Relaxed structures from a DFT study of these cases:
- Ge in place of one Si atom in the top plane of the Mo/Si-terminated tetragonal MoSi2(110) surface
- Ge in place of one Si atom 2.3 Å below the Mo/Si-terminated tetragonal MoSi2(110) surface
- Ge in place of one Si atom 4.5 Å below the Mo/Si-terminated tetragonal MoSi2(110) surface

They can include metastable forms, forms that only their symmetry keeps from distorting, and reference structures, such as a clean host or a free molecule. Many lattices were held, and may come from another functional. Learned potentials proposed many of the starting structures, and made any amorphous part.

A slab (1 Ge, 18 Mo and 35 Si atoms), relaxed in rev-vdW-DF2 with the first 18 atoms held:
54
Lattice="7.8727 0 0 -3.9298 6.8142 0 0 0 24.9" pbc="T T F"
Si -0.647 1.121 5.5
Mo 1.969 1.136 5.5
Si 4.585 1.15 5.5
Mo -1.965 3.407 5.5
Si 0.651 3.421 5.5
Si 3.292 3.393 5.5
Si -3.283 5.693 5.5
Si -0.642 5.664 5.5
Mo 1.974 5.678 5.5
Mo 0 0 7.773
Si 2.616 0.014 7.773
Si -1.318 2.286 7.773
Si 1.322 2.257 7.773
Mo 3.938 2.271 7.773
Si -2.612 4.529 7.773
Mo 0.004 4.543 7.773
Si 2.62 4.557 7.773
Si 1.327 6.8 7.773
Mo 1.969 1.136 10.036
Si 4.587 1.147 10.049
Mo -1.965 3.407 10.037
Si 0.653 3.418 10.049
Si 3.29 3.397 10.049
Si -3.281 5.689 10.049
Si -0.645 5.668 10.049
Mo 1.974 5.679 10.036
Si -0.649 1.125 10.051
Si 2.621 0.006 12.323
Si -1.316 2.282 12.33
Si 1.319 2.264 12.317
Mo 3.939 2.272 12.306
Si -2.615 4.535 12.325
Mo 0.003 4.543 12.306
Si 2.625 4.549 12.323
Mo -3.929 6.813 12.307
Si 1.323 6.806 12.317
Si -0.644 1.117 14.595
Mo 1.969 1.136 14.553
Si 4.582 1.149 14.608
Mo -1.964 3.406 14.569
Si 0.653 3.424 14.608
Si 3.302 3.391 14.618
Si -3.282 5.692 14.627
Si -0.646 5.654 14.618
Mo 1.974 5.679 14.553
Mo -0.012 0.021 16.764
Si 2.606 0.047 16.848
Mo 3.924 2.243 16.769
Si -1.304 2.261 16.835
Mo 0.037 4.541 16.769
Si 2.597 4.582 16.848
Si 1.341 2.247 16.858
Si 1.326 6.779 16.858
Ge -2.586 4.485 17.09

A slab (1 Ge, 18 Mo and 35 Si atoms), relaxed in rev-vdW-DF2 with the first 18 atoms held:
54
Lattice="7.8727 0 0 -3.9298 6.8142 0 0 0 24.9" pbc="T T F"
Si -0.647 1.121 5.5
Mo 1.969 1.136 5.5
Si 4.585 1.15 5.5
Mo -1.965 3.407 5.5
Si 0.651 3.421 5.5
Si 3.292 3.393 5.5
Si -3.283 5.693 5.5
Si -0.642 5.664 5.5
Mo 1.974 5.678 5.5
Mo 0 0 7.773
Si 2.616 0.014 7.773
Si -1.318 2.286 7.773
Si 1.322 2.257 7.773
Mo 3.938 2.271 7.773
Si -2.612 4.529 7.773
Mo 0.004 4.543 7.773
Si 2.62 4.557 7.773
Si 1.327 6.8 7.773
Mo 1.969 1.137 10.037
Mo 5.907 3.406 10.04
Si -0.643 5.667 10.048
Mo 1.976 5.679 10.04
Si -0.649 1.126 10.052
Si 4.589 1.147 10.052
Si 0.655 3.416 10.052
Si 3.29 3.397 10.052
Si 4.591 5.688 10.052
Mo 0.002 0.001 12.315
Si 2.614 0.02 12.304
Si -1.314 2.279 12.328
Si 1.317 2.268 12.33
Mo 3.939 2.271 12.315
Si -2.612 4.536 12.331
Mo 0.008 4.538 12.299
Si 2.625 4.551 12.328
Si 1.323 6.805 12.331
Si -0.643 1.122 14.628
Mo 1.958 1.157 14.577
Si 4.599 1.176 14.628
Si 0.656 3.414 14.635
Si 3.291 3.391 14.628
Mo 5.901 3.395 14.576
Ge -0.65 5.68 14.634
Mo 1.988 5.679 14.576
Si 4.562 5.694 14.628
Mo 7.869 0.001 16.788
Mo 3.94 2.275 16.788
Mo 0.014 4.526 16.815
Si 2.589 0.062 16.946
Si 1.33 2.246 16.892
Si 6.539 2.297 16.892
Si -2.596 4.51 16.891
Si 2.619 4.577 16.892
Si 1.336 6.777 16.89

A slab (1 Ge, 18 Mo and 35 Si atoms), relaxed in rev-vdW-DF2 with the first 18 atoms held:
54
Lattice="7.8727 0 0 -3.9298 6.8142 0 0 0 24.9" pbc="T T F"
Si -0.647 1.121 5.5
Mo 1.969 1.136 5.5
Si 4.585 1.15 5.5
Mo -1.965 3.407 5.5
Si 0.651 3.421 5.5
Si 3.292 3.393 5.5
Si -3.283 5.693 5.5
Si -0.642 5.664 5.5
Mo 1.974 5.678 5.5
Mo 0 0 7.773
Si 2.616 0.014 7.773
Si -1.318 2.286 7.773
Si 1.322 2.257 7.773
Mo 3.938 2.271 7.773
Si -2.612 4.529 7.773
Mo 0.004 4.543 7.773
Si 2.62 4.557 7.773
Si 1.327 6.8 7.773
Mo 1.97 1.135 10.04
Si 4.581 1.158 10.028
Mo -1.964 3.407 10.04
Mo 1.978 5.671 10.025
Si 7.223 1.123 10.054
Si 0.653 3.417 10.051
Si 3.288 3.399 10.053
Si -3.28 5.689 10.051
Si -0.642 5.667 10.054
Mo 0.015 0 12.317
Si 2.592 0.005 12.33
Ge 5.246 0.004 12.331
Si -1.298 2.302 12.33
Si 1.321 2.266 12.33
Mo 3.927 2.292 12.316
Mo -0.003 4.53 12.317
Si 2.632 4.538 12.334
Si 5.255 4.534 12.33
Mo 1.971 1.135 14.576
Si 7.227 1.117 14.625
Si 0.649 3.422 14.627
Si 3.293 3.392 14.63
Mo 5.907 3.405 14.576
Si -3.282 5.694 14.627
Si -0.639 5.661 14.625
Mo 1.979 5.67 14.595
Si 4.579 1.161 14.654
Mo 0.003 0.001 16.783
Mo 3.937 2.274 16.792
Mo 0.002 4.54 16.783
Si 2.606 0.032 16.881
Si 1.331 2.239 16.881
Si -1.329 2.303 16.881
Si -2.6 4.512 16.881
Si 2.61 4.574 16.889
Si 1.339 6.779 16.896
